Relaxed structures: P-421m BaTe3(001) on F-43m AlAs(100)

1 cell of BaTe3(001) on 4 of AlAs(100), with [100] along [01-1]; the film is strained by +0.5% and +0.5% in the plane and −0.2% along its normal. The learned potential PET-MAD placed the film on the substrate, for up to three pairs of terminations. DFT then relaxed up to 6 Å on each side of the interface, with the rest of the substrate held and the rest of the film rigid, and the same atoms of each slab alone.

The interface (28 Al, 28 As, 10 Ba and 30 Te atoms), relaxed in r2SCAN+rVV10:
96
Lattice="0 8.0146 0 -8.0146 0 0 0 0 56" pbc="T T F"
As -2.001 3.984 6.844
As -6.008 7.992 6.844
Al -4.533 0.002 8.641
Al -3.483 4.006 8.637
Al -0.526 4.009 8.641
Al -7.49 8.014 8.637
As -8.011 2.005 9.953
As -4.007 2.004 9.955
As -4.003 6.012 9.953
As 0 6.012 9.955
Al -6.011 2.027 11.384
Al -2.003 1.98 11.382
Al -6.01 5.987 11.382
Al -2.004 6.035 11.384
As -6.011 0 12.793
As -2.004 0 12.793
As -6.011 4.007 12.793
As -2.004 4.007 12.793
Al -4.007 0 14.21
Al 0 0 14.21
Al -4.007 4.007 14.21
Al 0 4.007 14.21
As -4.007 2.004 15.627
As 0 2.004 15.627
As -4.007 6.011 15.627
As 0 6.011 15.627
Al -6.011 2.004 17.044
Al -2.004 2.004 17.044
Al -6.011 6.011 17.044
Al -2.004 6.011 17.044
As -6.011 0 18.46
As -2.004 0 18.46
As -6.011 4.007 18.46
As -2.004 4.007 18.46
Al -4.007 0 19.877
Al 0 0 19.877
Al -4.007 4.007 19.877
Al 0 4.007 19.877
As -8.003 1.998 21.318
As -4.004 1.998 21.283
As -8.01 6.016 21.291
As -4.02 6.017 21.29
Al -5.978 1.977 22.734
Al -2.019 2.011 22.715
Al -6.018 6.021 22.728
Al -2.007 6.029 22.688
As -2.042 0.003 24.138
As -5.962 3.999 24.117
As -2.031 4.035 24.098
As -5.98 8.002 24.198
Al -8.004 3.991 25.447
Al -0.032 7.997 25.534
Al -3.993 4.261 25.583
Al -3.979 7.7 25.649
As -0.338 2.029 26.882
Te -3.836 2.018 27.086
Te -7.977 5.956 27.137
As -3.923 5.95 27.262
Te -6.325 2.345 28.452
Ba -1.923 3.979 29.317
Ba -5.852 7.16 29.521
Te -2.068 7.58 30.033
Te -0.328 1.209 31.478
Te -4.316 1.984 31.608
Te -7.585 5.168 31.736
Te -3.543 5.921 31.742
Te -5.912 3.561 33.304
Ba -1.904 3.56 33.841
Ba -5.911 7.567 33.841
Te -1.903 7.566 34.377
Te -0.298 1.158 36.034
Te -3.509 5.962 36.034
Te -4.306 1.955 36.065
Te -7.517 5.165 36.064
Te -5.912 3.561 37.721
Ba -1.904 3.56 38.257
Ba -5.911 7.567 38.257
Te -1.903 7.566 38.794
Te -0.298 1.158 40.45
Te -3.509 5.962 40.45
Te -4.306 1.955 40.481
Te -7.517 5.165 40.48
Te -5.912 3.561 42.137
Ba -1.904 3.56 42.673
Ba -5.911 7.567 42.673
Te -1.903 7.566 43.21
Te -0.26 1.205 44.827
Te -3.558 5.922 44.825
Te -4.237 1.89 44.874
Te -7.588 5.24 44.871
Te -5.906 3.571 46.358
Ba -1.908 3.577 47.129
Ba -5.922 7.584 47.128
Te -1.917 7.572 47.549
Te -0.328 1.149 49.198
Te -3.509 5.984 49.2

The strained slab of P-421m BaTe3(001) alone (10 Ba and 30 Te atoms), relaxed in r2SCAN+rVV10:
40
Lattice="0 8.0146 0 -8.0146 0 0 0 0 35.84" pbc="T T F"
Te -4.268 1.963 6.976
Te -7.479 5.174 6.972
Te -5.872 3.57 8.578
Ba -1.869 3.575 8.996
Ba -5.877 7.578 8.996
Te -1.87 7.577 9.737
Te -0.222 1.211 11.238
Te -3.519 5.929 11.237
Te -4.256 1.949 11.352
Te -7.497 5.191 11.352
Te -5.878 3.57 12.969
Ba -1.87 3.569 13.505
Ba -5.877 7.577 13.505
Te -1.869 7.575 14.042
Te -0.265 1.167 15.698
Te -4.272 1.964 15.729
Te -7.483 5.175 15.728
Te -3.475 5.971 15.698
Te -5.878 3.57 17.385
Ba -1.87 3.569 17.921
Ba -5.877 7.577 17.921
Te -1.869 7.575 18.458
Te -0.265 1.167 20.114
Te -4.272 1.964 20.145
Te -7.483 5.175 20.144
Te -3.475 5.971 20.114
Te -5.878 3.57 21.801
Ba -1.87 3.569 22.337
Ba -5.877 7.577 22.337
Te -1.869 7.575 22.874
Te -0.227 1.214 24.491
Te -4.203 1.9 24.538
Te -7.554 5.249 24.535
Te -3.524 5.931 24.489
Te -5.872 3.58 26.022
Ba -1.874 3.587 26.793
Ba -5.888 7.593 26.792
Te -1.884 7.581 27.213
Te -0.294 1.158 28.862
Te -3.475 5.993 28.864

The interface (28 Al, 28 As, 10 Ba and 30 Te atoms), relaxed in r2SCAN+rVV10:
96
Lattice="0 8.0146 0 -8.0146 0 0 0 0 56" pbc="T T F"
As -2.003 0.286 7.33
As -2.002 3.728 7.328
As -6.011 4.293 7.33
As -6.01 7.735 7.328
Al -6.008 2.007 7.507
Al -2.001 6.014 7.507
Al -4.006 4.005 8.8
Al 0 4.005 8.8
Al -8.013 8.013 8.8
Al -4.008 8.012 8.8
As -8 2 10.25
As -4.022 2.002 10.25
As -3.993 6.007 10.25
As -0.015 6.009 10.25
Al -6.011 2.004 11.663
Al -2.004 2.004 11.663
Al -6.011 6.011 11.663
Al -2.004 6.011 11.663
As -6.011 0 13.079
As -2.004 0 13.079
As -6.011 4.007 13.079
As -2.004 4.007 13.079
Al -4.007 0 14.496
Al 0 0 14.496
Al -4.007 4.007 14.496
Al 0 4.007 14.496
As -4.007 2.004 15.913
As 0 2.004 15.913
As -4.007 6.011 15.913
As 0 6.011 15.913
Al -6.011 2.004 17.33
Al -2.004 2.004 17.33
Al -6.011 6.011 17.33
Al -2.004 6.011 17.33
As -6.011 0 18.747
As -2.004 0 18.747
As -6.011 4.007 18.747
As -2.004 4.007 18.747
Al -4.001 0.018 20.146
Al -4.005 3.991 20.174
Al -0.003 4.037 20.179
Al -0.005 7.98 20.155
As -7.977 1.985 21.521
As -4.054 6.035 21.543
As -3.944 1.981 21.604
As -0.016 6.022 21.668
Al -1.892 1.823 22.993
Al -5.993 1.92 22.956
Al -2.113 6.012 23
Al -5.967 6.309 23.061
As -6.134 4.096 24.165
As -1.942 3.885 24.291
As -6.333 0.175 24.575
As -2.219 7.912 24.56
Al -4.271 0.62 25.727
Al -0.004 4.425 25.749
Te -4.103 3.528 25.809
Te -0.877 6.744 26.567
Te -7.254 4.066 28.107
Te -3.751 0.956 28.309
Ba -7.365 0.791 29.111
Ba -2.614 4.441 29.163
Te -4.654 7.025 30.127
Te -5.278 3.195 31.268
Te -0.585 6.42 31.338
Te -1.439 2.209 31.357
Te -6.888 4.808 32.888
Ba -6.887 0.8 33.424
Ba -2.88 4.807 33.424
Te -2.879 0.799 33.96
Te -1.274 2.405 35.617
Te -5.282 3.202 35.648
Te -0.478 6.413 35.647
Te -4.485 7.209 35.617
Te -6.888 4.808 37.303
Ba -6.887 0.8 37.84
Ba -2.88 4.807 37.84
Te -2.879 0.799 38.377
Te -1.274 2.405 40.033
Te -4.485 7.209 40.033
Te -5.282 3.202 40.064
Te -0.478 6.413 40.063
Te -6.888 4.808 41.719
Ba -6.887 0.8 42.256
Ba -2.88 4.807 42.256
Te -2.879 0.799 42.792
Te -1.236 2.452 44.41
Te -4.534 7.169 44.408
Te -5.213 3.138 44.457
Te -0.549 6.487 44.454
Te -6.882 4.818 45.941
Ba -6.898 0.817 46.711
Ba -2.884 4.825 46.712
Te -2.893 0.804 47.132
Te -1.304 2.396 48.781
Te -4.485 7.231 48.783
